Relaxed structures from a DFT study of Cu at the coincidence interface of Mo(110) with Ta-terminated WC-type TaN(0001)

They can include metastable forms and reference structures, such as a clean host or a free molecule. Learned potentials proposed many of the starting structures, and made any amorphous part.

A periodic cell (CuMo89N42Ta56), relaxed in r2SCAN with the first 43 atoms held:
188
Lattice="0 7.7175 0 -13.6428 0 0 -0.8689 -1.413 24.5561" pbc="T T T"
Mo -1.758 2.197 0.004
N -2.921 0.584 20.647
N -0.978 2.755 20.648
N -3.889 3.339 20.65
N -1.952 5.534 20.647
N -7.773 -1.166 20.66
N -10.701 -0.664 20.681
N -13.643 -0.034 20.654
N -5.828 1.098 20.654
N -8.746 1.564 20.668
N -11.68 2.104 20.679
N -6.8 3.826 20.656
N -9.723 4.302 20.677
N -12.662 4.89 20.669
N -4.857 6.083 20.653
Ta -3.247 -0.994 22.13
Ta -6.16 -0.54 22.134
Ta -9.056 -0.163 22.14
Ta -11.999 0.39 22.127
Ta -1.297 1.133 22.113
Ta -4.219 1.757 22.135
Ta -7.124 2.152 22.134
Ta -10.029 2.562 22.143
Ta -12.984 3.204 22.12
Ta -2.275 3.939 22.121
Ta -5.192 4.478 22.135
Ta -8.088 4.849 22.136
Ta -11.01 5.319 22.138
Ta -13.963 6.031 22.116
Mo -5.319 0.777 24.472
Mo -13.533 0.854 24.507
Mo -8.064 0.914 24.455
Mo -10.793 0.975 24.521
Mo -3.522 3.332 24.538
Mo -14.448 3.413 24.513
Mo -6.231 3.389 24.458
Mo -11.696 3.512 24.545
Mo -8.98 3.528 24.464
Mo -4.416 5.9 24.501
Mo -12.614 6.034 24.532
Mo -7.147 6.01 24.453
Mo -1.721 5.962 24.546
Mo -9.89 6.125 24.488
Mo -8.104 1.012 2.148
Mo -5.386 0.983 2.142
Mo -6.292 3.566 2.136
Mo -7.196 6.151 2.142
Mo -13.566 0.987 2.22
Mo -10.837 1.015 2.187
Mo -2.661 0.968 2.183
Mo -3.573 3.542 2.172
Mo -0.829 3.549 2.205
Mo -11.751 3.581 2.206
Mo -9.009 3.587 2.164
Mo -12.659 6.143 2.218
Mo -4.48 6.12 2.153
Mo -1.744 6.113 2.194
Mo -9.921 6.163 2.174
Mo -12.656 2.285 4.416
Mo -9.921 2.288 4.409
Mo -7.203 2.284 4.393
Mo -4.485 2.273 4.394
Mo -1.757 2.277 4.413
Mo -5.393 4.849 4.39
Mo -2.667 4.844 4.407
Mo -13.573 4.856 4.42
Mo -10.829 4.861 4.412
Mo -8.11 4.862 4.395
Mo -11.742 7.43 4.414
Mo -9.014 7.434 4.402
Mo -6.301 7.425 4.387
Mo -3.576 7.416 4.401
Mo -0.841 7.427 4.414
Mo -13.579 1.003 6.648
Mo -10.836 1.008 6.649
Mo -5.393 0.988 6.639
Mo -2.669 0.992 6.627
Mo -11.744 3.575 6.644
Mo -6.302 3.567 6.647
Mo -3.581 3.562 6.633
Mo -0.846 3.567 6.639
Mo -12.654 6.143 6.638
Mo -4.484 6.133 6.641
Mo -1.759 6.141 6.629
Mo -8.109 0.998 6.653
Mo -9.018 3.576 6.651
Mo -7.193 6.135 6.662
Mo -9.927 6.153 6.651
Mo -0.846 -0.288 8.822
Mo -4.499 2.236 8.842
Mo -13.579 4.872 8.836
Mo -11.748 -0.259 8.87
Mo -9.015 -0.274 8.898
Mo -6.297 -0.31 8.893
Mo -3.566 -0.316 8.862
Mo -12.668 2.31 8.854
Mo -9.921 2.306 8.89
Mo -7.202 2.276 8.896
Mo -1.792 2.292 8.875
Mo -5.361 4.804 8.905
Mo -2.654 4.839 8.864
Mo -10.831 4.88 8.879
Mo -8.109 4.866 8.897
Mo -2.666 0.918 11.046
Mo -12.656 6.209 11.044
Mo -5.339 0.927 11.103
Mo -13.576 1.008 11.068
Mo -8.099 1.011 11.132
Mo -10.843 1.119 11.092
Cu -3.637 3.441 11.141
Mo -6.297 3.501 11.102
Mo -0.836 3.549 11.094
Mo -9.017 3.636 11.131
Mo -11.744 3.679 11.059
Mo -4.476 6.026 11.07
Mo -7.174 6.12 11.127
Mo -1.777 6.082 11.072
Mo -9.93 6.242 11.119
Ta -10.022 2.587 13.449
Ta -2.272 3.901 13.432
Ta -5.191 4.501 13.43
Ta -11.003 5.316 13.447
Ta -6.166 -0.5 13.457
Ta -9.054 -0.124 13.454
Ta -11.984 0.359 13.453
Ta -1.288 1.086 13.473
Ta -4.212 1.75 13.457
Ta -7.124 2.199 13.45
Ta -12.971 3.156 13.465
Ta -8.088 4.892 13.459
Ta -13.963 5.967 13.472
Ta -3.252 6.713 13.463
N -10.695 -0.663 14.913
N -13.631 -0.064 14.924
N -2.921 0.576 14.944
N -5.826 1.113 14.934
N -8.742 1.58 14.929
N -11.673 2.092 14.908
N -0.975 2.735 14.924
N -3.894 3.34 14.933
N -6.798 3.843 14.931
N -9.716 4.313 14.92
N -12.653 4.866 14.913
N -1.953 5.514 14.926
N -4.86 6.088 14.931
N -7.769 6.57 14.936
Ta -12.006 0.475 16.346
Ta -1.289 1.076 16.35
Ta -4.213 1.655 16.349
Ta -7.133 2.173 16.35
Ta -10.056 2.68 16.348
Ta -12.98 3.245 16.347
Ta -2.265 3.847 16.341
Ta -5.186 4.405 16.344
Ta -11.03 5.432 16.346
Ta -13.956 6.018 16.347
Ta -6.16 -0.568 16.351
Ta -9.081 -0.065 16.35
Ta -8.106 4.912 16.351
Ta -3.24 6.611 16.35
N -10.705 -0.624 17.795
N -13.631 -0.043 17.791
N -2.913 0.547 17.791
N -5.832 1.085 17.794
N -8.756 1.592 17.796
N -11.68 2.137 17.793
N -0.964 2.731 17.789
N -3.887 3.306 17.79
N -6.806 3.826 17.794
N -9.731 4.34 17.796
N -12.656 4.904 17.791
N -1.939 5.498 17.789
N -4.86 6.055 17.792
N -7.78 6.567 17.797
Ta -3.24 -1.102 19.234
Ta -6.16 -0.572 19.238
Ta -9.083 -0.071 19.243
Ta -12.007 0.482 19.24
Ta -1.291 1.084 19.232
Ta -4.214 1.654 19.236
Ta -7.134 2.167 19.239
Ta -10.058 2.677 19.244
Ta -12.982 3.254 19.237
Ta -2.266 3.853 19.231
Ta -5.187 4.402 19.236
Ta -8.108 4.905 19.241
Ta -11.033 5.434 19.243
Ta -13.958 6.028 19.234

A periodic cell (CuMo89N42Ta56), relaxed in r2SCAN with the first 43 atoms held:
188
Lattice="0 7.7175 0 -13.6428 0 0 -0.8689 -1.413 24.5561" pbc="T T T"
Mo -1.758 2.197 0.004
N -2.921 0.584 20.647
N -0.978 2.755 20.648
N -3.889 3.339 20.65
N -1.952 5.534 20.647
N -7.773 -1.166 20.66
N -10.701 -0.664 20.681
N -13.643 -0.034 20.654
N -5.828 1.098 20.654
N -8.746 1.564 20.668
N -11.68 2.104 20.679
N -6.8 3.826 20.656
N -9.723 4.302 20.677
N -12.662 4.89 20.669
N -4.857 6.083 20.653
Ta -3.247 -0.994 22.13
Ta -6.16 -0.54 22.134
Ta -9.056 -0.163 22.14
Ta -11.999 0.39 22.127
Ta -1.297 1.133 22.113
Ta -4.219 1.757 22.135
Ta -7.124 2.152 22.134
Ta -10.029 2.562 22.143
Ta -12.984 3.204 22.12
Ta -2.275 3.939 22.121
Ta -5.192 4.478 22.135
Ta -8.088 4.849 22.136
Ta -11.01 5.319 22.138
Ta -13.963 6.031 22.116
Mo -5.319 0.777 24.472
Mo -13.533 0.854 24.507
Mo -8.064 0.914 24.455
Mo -10.793 0.975 24.521
Mo -3.522 3.332 24.538
Mo -14.448 3.413 24.513
Mo -6.231 3.389 24.458
Mo -11.696 3.512 24.545
Mo -8.98 3.528 24.464
Mo -4.416 5.9 24.501
Mo -12.614 6.034 24.532
Mo -7.147 6.01 24.453
Mo -1.721 5.962 24.546
Mo -9.89 6.125 24.488
Mo -5.384 0.972 2.142
Mo -6.288 3.556 2.139
Mo -7.195 6.139 2.139
Mo -13.562 0.975 2.219
Mo -10.835 1.003 2.188
Mo -8.099 1 2.151
Mo -2.659 0.955 2.184
Mo -3.57 3.53 2.169
Mo -0.828 3.535 2.208
Mo -11.747 3.569 2.203
Mo -9.007 3.577 2.162
Mo -12.658 6.131 2.22
Mo -9.919 6.15 2.174
Mo -4.479 6.109 2.156
Mo -1.743 6.103 2.193
Mo -12.652 2.261 4.418
Mo -9.917 2.27 4.407
Mo -7.2 2.265 4.391
Mo -4.48 2.25 4.394
Mo -1.752 2.254 4.414
Mo -13.564 4.833 4.414
Mo -10.826 4.839 4.412
Mo -8.103 4.838 4.396
Mo -5.389 4.827 4.388
Mo -2.662 4.822 4.409
Mo -11.736 7.409 4.415
Mo -9.009 7.413 4.404
Mo -6.293 7.404 4.393
Mo -3.571 7.393 4.4
Mo -0.84 7.403 4.417
Mo -13.566 0.961 6.641
Mo -10.827 0.973 6.648
Mo -5.387 0.959 6.645
Mo -2.663 0.957 6.635
Mo -11.736 3.54 6.641
Mo -3.568 3.527 6.64
Mo -0.837 3.535 6.63
Mo -12.658 6.117 6.649
Mo -9.92 6.12 6.65
Mo -4.477 6.098 6.636
Mo -1.749 6.104 6.629
Mo -8.103 0.968 6.65
Mo -9.01 3.546 6.651
Mo -6.28 3.527 6.661
Mo -7.194 6.107 6.654
Mo -3.58 -0.385 8.838
Mo -12.656 2.266 8.847
Mo -13.568 4.82 8.825
Mo -11.742 -0.303 8.863
Mo -9.004 -0.311 8.896
Mo -6.286 -0.348 8.889
Mo -0.873 -0.317 8.871
Mo -7.192 2.243 8.896
Mo -4.441 2.181 8.898
Mo -1.734 2.224 8.861
Mo -9.911 2.264 8.887
Mo -10.821 4.844 8.876
Mo -8.098 4.824 8.901
Mo -5.376 4.783 8.889
Mo -2.642 4.784 8.857
Mo -11.734 3.618 11.049
Mo -12.646 6.131 11.049
Cu -2.709 0.797 11.142
Mo -13.548 0.934 11.085
Mo -5.375 0.852 11.088
Mo -8.089 0.985 11.134
Mo -10.827 1.071 11.079
Mo -3.553 3.388 11.06
Mo -6.248 3.468 11.121
Mo -0.849 3.465 11.089
Mo -9.004 3.598 11.129
Mo -4.424 6.005 11.085
Mo -1.737 6.007 11.055
Mo -7.173 6.074 11.131
Mo -9.922 6.208 11.111
Ta -1.312 1.146 13.432
Ta -4.23 1.78 13.425
Ta -10.036 2.587 13.447
Ta -11.013 5.327 13.447
Ta -6.166 -0.508 13.451
Ta -9.06 -0.127 13.452
Ta -11.997 0.388 13.458
Ta -7.129 2.187 13.46
Ta -12.991 3.186 13.472
Ta -2.286 3.963 13.473
Ta -5.206 4.507 13.457
Ta -8.095 4.885 13.456
Ta -13.969 6.034 13.465
Ta -3.253 6.729 13.459
N -10.705 -0.653 14.91
N -13.649 -0.025 14.917
N -2.931 0.596 14.934
N -5.833 1.117 14.93
N -8.749 1.582 14.926
N -11.683 2.11 14.91
N -0.985 2.761 14.926
N -3.898 3.352 14.932
N -6.804 3.845 14.938
N -9.728 4.318 14.918
N -12.662 4.892 14.913
N -1.954 5.546 14.945
N -4.863 6.101 14.936
N -7.776 6.571 14.932
Ta -6.165 -0.56 16.35
Ta -9.088 -0.06 16.349
Ta -12.012 0.49 16.346
Ta -1.297 1.094 16.339
Ta -4.218 1.666 16.343
Ta -10.062 2.688 16.347
Ta -12.986 3.262 16.347
Ta -11.038 5.443 16.345
Ta -13.962 6.038 16.347
Ta -3.245 6.629 16.35
Ta -7.138 2.178 16.352
Ta -2.271 3.862 16.352
Ta -5.192 4.414 16.351
Ta -8.113 4.917 16.351
N -10.71 -0.617 17.794
N -13.637 -0.03 17.789
N -2.917 0.557 17.789
N -5.836 1.089 17.793
N -8.76 1.597 17.796
N -11.685 2.146 17.793
N -0.968 2.74 17.789
N -3.891 3.311 17.791
N -6.81 3.83 17.796
N -9.735 4.345 17.795
N -12.66 4.914 17.792
N -1.942 5.511 17.791
N -4.863 6.063 17.793
N -7.785 6.571 17.796
Ta -3.242 -1.096 19.234
Ta -6.162 -0.57 19.238
Ta -9.085 -0.068 19.242
Ta -12.01 0.486 19.239
Ta -1.293 1.09 19.23
Ta -4.216 1.658 19.234
Ta -7.136 2.169 19.239
Ta -10.06 2.681 19.244
Ta -12.985 3.259 19.237
Ta -2.268 3.858 19.233
Ta -5.189 4.406 19.237
Ta -8.111 4.907 19.241
Ta -11.036 5.438 19.242
Ta -13.961 6.034 19.234

A periodic cell (CuMo89N42Ta56), relaxed in r2SCAN with the first 43 atoms held:
188
Lattice="0 7.7175 0 -13.6428 0 0 -0.8689 -1.413 24.5561" pbc="T T T"
Mo -1.758 2.197 0.004
N -2.921 0.584 20.647
N -0.978 2.755 20.648
N -3.889 3.339 20.65
N -1.952 5.534 20.647
N -7.773 -1.166 20.66
N -10.701 -0.664 20.681
N -13.643 -0.034 20.654
N -5.828 1.098 20.654
N -8.746 1.564 20.668
N -11.68 2.104 20.679
N -6.8 3.826 20.656
N -9.723 4.302 20.677
N -12.662 4.89 20.669
N -4.857 6.083 20.653
Ta -3.247 -0.994 22.13
Ta -6.16 -0.54 22.134
Ta -9.056 -0.163 22.14
Ta -11.999 0.39 22.127
Ta -1.297 1.133 22.113
Ta -4.219 1.757 22.135
Ta -7.124 2.152 22.134
Ta -10.029 2.562 22.143
Ta -12.984 3.204 22.12
Ta -2.275 3.939 22.121
Ta -5.192 4.478 22.135
Ta -8.088 4.849 22.136
Ta -11.01 5.319 22.138
Ta -13.963 6.031 22.116
Mo -5.319 0.777 24.472
Mo -13.533 0.854 24.507
Mo -8.064 0.914 24.455
Mo -10.793 0.975 24.521
Mo -3.522 3.332 24.538
Mo -14.448 3.413 24.513
Mo -6.231 3.389 24.458
Mo -11.696 3.512 24.545
Mo -8.98 3.528 24.464
Mo -4.416 5.9 24.501
Mo -12.614 6.034 24.532
Mo -7.147 6.01 24.453
Mo -1.721 5.962 24.546
Mo -9.89 6.125 24.488
Mo -8.108 1.035 2.149
Mo -5.39 1.008 2.139
Mo -6.296 3.591 2.137
Mo -7.201 6.174 2.138
Mo -13.566 1.014 2.22
Mo -10.841 1.042 2.19
Mo -2.661 0.991 2.183
Mo -11.753 3.609 2.206
Mo -9.015 3.613 2.166
Mo -3.573 3.566 2.169
Mo -0.83 3.573 2.208
Mo -4.483 6.144 2.154
Mo -1.742 6.139 2.192
Mo -12.66 6.17 2.222
Mo -9.925 6.187 2.174
Mo -11.743 -0.237 4.418
Mo -9.025 -0.233 4.403
Mo -6.307 -0.246 4.387
Mo -0.846 -0.242 4.419
Mo -12.659 2.333 4.419
Mo -9.928 2.339 4.41
Mo -7.214 2.331 4.39
Mo -4.489 2.318 4.388
Mo -1.758 2.327 4.415
Mo -13.575 4.906 4.42
Mo -10.836 4.91 4.42
Mo -8.12 4.91 4.397
Mo -5.4 4.896 4.384
Mo -2.67 4.894 4.405
Mo -3.581 7.463 4.392
Mo -13.576 1.073 6.645
Mo -5.404 1.063 6.631
Mo -2.672 1.067 6.624
Mo -6.309 3.633 6.639
Mo -3.583 3.645 6.628
Mo -0.841 3.646 6.636
Mo -12.663 6.224 6.642
Mo -7.217 6.21 6.646
Mo -4.486 6.204 6.637
Mo -1.758 6.216 6.631
Mo -10.858 1.085 6.67
Mo -8.127 1.068 6.651
Mo -9.031 3.646 6.656
Mo -11.754 3.65 6.653
Mo -9.94 6.223 6.664
Mo -3.582 -0.213 8.828
Mo -0.859 -0.169 8.84
Mo -4.491 2.345 8.849
Mo -1.77 2.384 8.838
Mo -13.571 5.008 8.842
Mo -11.765 -0.153 8.898
Mo -9.034 -0.188 8.908
Mo -6.318 -0.222 8.87
Mo -12.704 2.445 8.903
Mo -9.942 2.394 8.902
Mo -7.22 2.361 8.89
Mo -8.127 4.941 8.903
Mo -5.403 4.924 8.854
Mo -2.63 4.924 8.864
Mo -10.848 4.981 8.892
Mo -3.622 3.637 11.035
Mo -4.495 6.168 11.03
Mo -5.397 0.989 11.063
Mo -8.119 1.075 11.135
Mo -2.667 1.134 11.079
Mo -13.601 1.242 11.072
Mo -10.884 1.209 11.12
Mo -6.294 3.57 11.106
Mo -9.033 3.694 11.136
Mo -11.764 3.818 11.08
Cu -0.842 3.798 11.087
Mo -7.202 6.171 11.124
Mo -9.954 6.324 11.136
Mo -1.792 6.316 11.078
Mo -12.709 6.354 11.071
Ta -12.949 3.081 13.414
Ta -2.24 3.781 13.429
Ta -10.983 5.293 13.447
Ta -6.147 -0.497 13.455
Ta -9.048 -0.117 13.458
Ta -11.959 0.304 13.451
Ta -1.276 0.948 13.489
Ta -4.203 1.707 13.463
Ta -7.116 2.213 13.458
Ta -10.018 2.579 13.453
Ta -5.176 4.484 13.457
Ta -8.085 4.909 13.457
Ta -13.937 5.866 13.463
Ta -3.221 6.608 13.474
N -10.678 -0.682 14.922
N -13.61 -0.131 14.916
N -2.916 0.525 14.943
N -5.819 1.095 14.941
N -8.733 1.574 14.936
N -11.662 2.063 14.902
N -0.954 2.648 14.916
N -3.876 3.303 14.932
N -6.787 3.833 14.937
N -9.704 4.3 14.93
N -12.628 4.817 14.905
N -1.938 5.453 14.922
N -4.853 6.061 14.941
N -7.758 6.563 14.938
Ta -11.995 0.448 16.343
Ta -10.047 2.663 16.349
Ta -12.972 3.209 16.333
Ta -2.251 3.808 16.337
Ta -11.02 5.409 16.346
Ta -13.945 5.976 16.344
Ta -6.151 -0.584 16.354
Ta -9.071 -0.078 16.353
Ta -1.279 1.035 16.35
Ta -4.205 1.628 16.353
Ta -7.124 2.161 16.354
Ta -5.176 4.383 16.352
Ta -8.097 4.9 16.353
Ta -3.23 6.579 16.352
N -10.699 -0.64 17.795
N -13.622 -0.068 17.788
N -2.907 0.524 17.792
N -5.827 1.071 17.797
N -8.75 1.582 17.799
N -11.675 2.12 17.79
N -0.955 2.705 17.785
N -3.878 3.286 17.791
N -6.8 3.815 17.798
N -9.724 4.327 17.798
N -12.648 4.88 17.787
N -1.931 5.472 17.787
N -4.854 6.04 17.795
N -7.775 6.557 17.799
Ta -6.157 -0.579 19.24
Ta -9.08 -0.077 19.244
Ta -12.004 0.472 19.239
Ta -1.287 1.072 19.232
Ta -4.21 1.645 19.237
Ta -7.131 2.16 19.241
Ta -10.055 2.67 19.244
Ta -12.979 3.242 19.234
Ta -2.262 3.841 19.231
Ta -5.184 4.394 19.238
Ta -8.105 4.899 19.242
Ta -11.03 5.426 19.243
Ta -13.954 6.016 19.233
Ta -3.237 6.605 19.235

A periodic cell (CuMo89N42Ta56), relaxed in r2SCAN with the first 43 atoms held:
188
Lattice="0 7.7175 0 -13.6428 0 0 -0.8689 -1.413 24.5561" pbc="T T T"
Mo -1.758 2.197 0.004
N -2.921 0.584 20.647
N -0.978 2.755 20.648
N -3.889 3.339 20.65
N -1.952 5.534 20.647
N -7.773 -1.166 20.66
N -10.701 -0.664 20.681
N -13.643 -0.034 20.654
N -5.828 1.098 20.654
N -8.746 1.564 20.668
N -11.68 2.104 20.679
N -6.8 3.826 20.656
N -9.723 4.302 20.677
N -12.662 4.89 20.669
N -4.857 6.083 20.653
Ta -3.247 -0.994 22.13
Ta -6.16 -0.54 22.134
Ta -9.056 -0.163 22.14
Ta -11.999 0.39 22.127
Ta -1.297 1.133 22.113
Ta -4.219 1.757 22.135
Ta -7.124 2.152 22.134
Ta -10.029 2.562 22.143
Ta -12.984 3.204 22.12
Ta -2.275 3.939 22.121
Ta -5.192 4.478 22.135
Ta -8.088 4.849 22.136
Ta -11.01 5.319 22.138
Ta -13.963 6.031 22.116
Mo -5.319 0.777 24.472
Mo -13.533 0.854 24.507
Mo -8.064 0.914 24.455
Mo -10.793 0.975 24.521
Mo -3.522 3.332 24.538
Mo -14.448 3.413 24.513
Mo -6.231 3.389 24.458
Mo -11.696 3.512 24.545
Mo -8.98 3.528 24.464
Mo -4.416 5.9 24.501
Mo -12.614 6.034 24.532
Mo -7.147 6.01 24.453
Mo -1.721 5.962 24.546
Mo -9.89 6.125 24.488
Mo -8.098 1.004 2.147
Mo -5.384 0.974 2.14
Mo -6.288 3.558 2.136
Mo -7.193 6.142 2.137
Mo -13.56 0.976 2.218
Mo -10.831 1.007 2.186
Mo -2.657 0.957 2.181
Mo -3.571 3.533 2.17
Mo -0.826 3.538 2.203
Mo -11.747 3.572 2.201
Mo -9.007 3.579 2.161
Mo -12.655 6.133 2.215
Mo -4.479 6.113 2.153
Mo -1.739 6.102 2.191
Mo -9.916 6.154 2.173
Mo -12.646 2.265 4.41
Mo -9.914 2.272 4.4
Mo -7.2 2.266 4.387
Mo -4.481 2.255 4.389
Mo -1.748 2.259 4.409
Mo -13.554 4.832 4.42
Mo -10.82 4.843 4.408
Mo -8.1 4.845 4.387
Mo -5.389 4.832 4.388
Mo -2.661 4.827 4.399
Mo -11.734 7.407 4.406
Mo -9.009 7.417 4.399
Mo -6.304 7.415 4.395
Mo -3.569 7.396 4.391
Mo -0.835 7.407 4.412
Mo -13.552 0.964 6.625
Mo -10.824 0.97 6.625
Mo -5.388 0.956 6.633
Mo -2.66 0.965 6.625
Mo -6.297 3.538 6.642
Mo -3.573 3.531 6.626
Mo -0.829 3.542 6.622
Mo -9.003 3.556 6.626
Mo -12.639 6.117 6.63
Mo -9.913 6.121 6.639
Mo -7.199 6.111 6.644
Mo -4.481 6.106 6.633
Mo -1.746 6.107 6.625
Mo -8.128 0.991 6.68
Mo -11.707 3.529 6.66
Mo -3.562 -0.352 8.847
Mo -0.82 -0.335 8.818
Mo -1.732 2.23 8.824
Mo -12.662 2.267 8.839
Mo -13.551 4.834 8.821
Mo -2.644 4.793 8.837
Mo -6.304 -0.357 8.891
Mo -11.71 -0.264 8.851
Mo -9.003 -0.323 8.888
Mo -7.171 2.234 8.895
Mo -4.479 2.215 8.855
Cu -9.893 2.284 8.856
Mo -8.127 4.775 8.896
Mo -5.388 4.801 8.869
Mo -10.822 4.853 8.858
Mo -2.659 0.887 11.022
Mo -3.565 3.428 11.032
Mo -11.687 3.575 10.994
Mo -5.357 0.85 11.108
Mo -13.545 0.94 11.073
Mo -10.821 1.016 11.071
Mo -8.119 1 11.105
Mo -6.268 3.457 11.118
Mo -0.827 3.504 11.081
Mo -9.025 3.597 11.132
Mo -4.458 5.988 11.069
Mo -12.636 6.122 11.057
Mo -7.183 6.07 11.132
Mo -1.744 6.062 11.054
Mo -9.922 6.2 11.104
Ta -9.066 -0.131 13.448
Ta -10.032 2.594 13.445
Ta -11.017 5.33 13.444
Ta -6.176 -0.503 13.454
Ta -12.003 0.408 13.468
Ta -1.305 1.128 13.472
Ta -4.23 1.777 13.454
Ta -7.138 2.186 13.458
Ta -12.984 3.205 13.453
Ta -2.285 3.936 13.469
Ta -5.204 4.505 13.454
Ta -8.095 4.885 13.46
Ta -13.972 6.03 13.474
Ta -3.259 6.729 13.46
N -10.704 -0.65 14.908
N -13.648 -0.032 14.932
N -2.928 0.593 14.94
N -5.834 1.116 14.937
N -8.752 1.583 14.924
N -11.683 2.113 14.909
N -0.979 2.759 14.935
N -3.896 3.35 14.94
N -6.805 3.843 14.938
N -9.726 4.32 14.917
N -12.664 4.896 14.915
N -1.958 5.539 14.941
N -4.865 6.097 14.938
N -7.78 6.573 14.933
Ta -9.089 -0.059 16.348
Ta -12.012 0.489 16.349
Ta -10.063 2.689 16.346
Ta -12.986 3.262 16.346
Ta -11.037 5.444 16.345
Ta -6.166 -0.561 16.352
Ta -1.295 1.092 16.352
Ta -4.219 1.664 16.352
Ta -7.139 2.178 16.352
Ta -2.27 3.861 16.353
Ta -5.193 4.413 16.352
Ta -8.113 4.917 16.351
Ta -13.963 6.035 16.351
Ta -3.246 6.625 16.353
N -10.71 -0.617 17.795
N -13.635 -0.032 17.793
N -2.917 0.555 17.794
N -5.838 1.089 17.795
N -8.761 1.597 17.796
N -11.685 2.146 17.794
N -0.966 2.74 17.793
N -3.891 3.312 17.795
N -6.811 3.83 17.796
N -9.736 4.346 17.795
N -12.66 4.913 17.793
N -1.942 5.509 17.794
N -4.864 6.062 17.795
N -7.786 6.572 17.796
Ta -3.243 -1.097 19.236
Ta -6.163 -0.57 19.239
Ta -9.086 -0.068 19.242
Ta -12.009 0.486 19.24
Ta -1.293 1.089 19.233
Ta -4.217 1.658 19.237
Ta -7.137 2.169 19.24
Ta -10.06 2.681 19.244
Ta -12.984 3.258 19.237
Ta -2.268 3.858 19.234
Ta -5.19 4.406 19.238
Ta -8.111 4.907 19.241
Ta -11.035 5.438 19.242
Ta -13.96 6.033 19.236
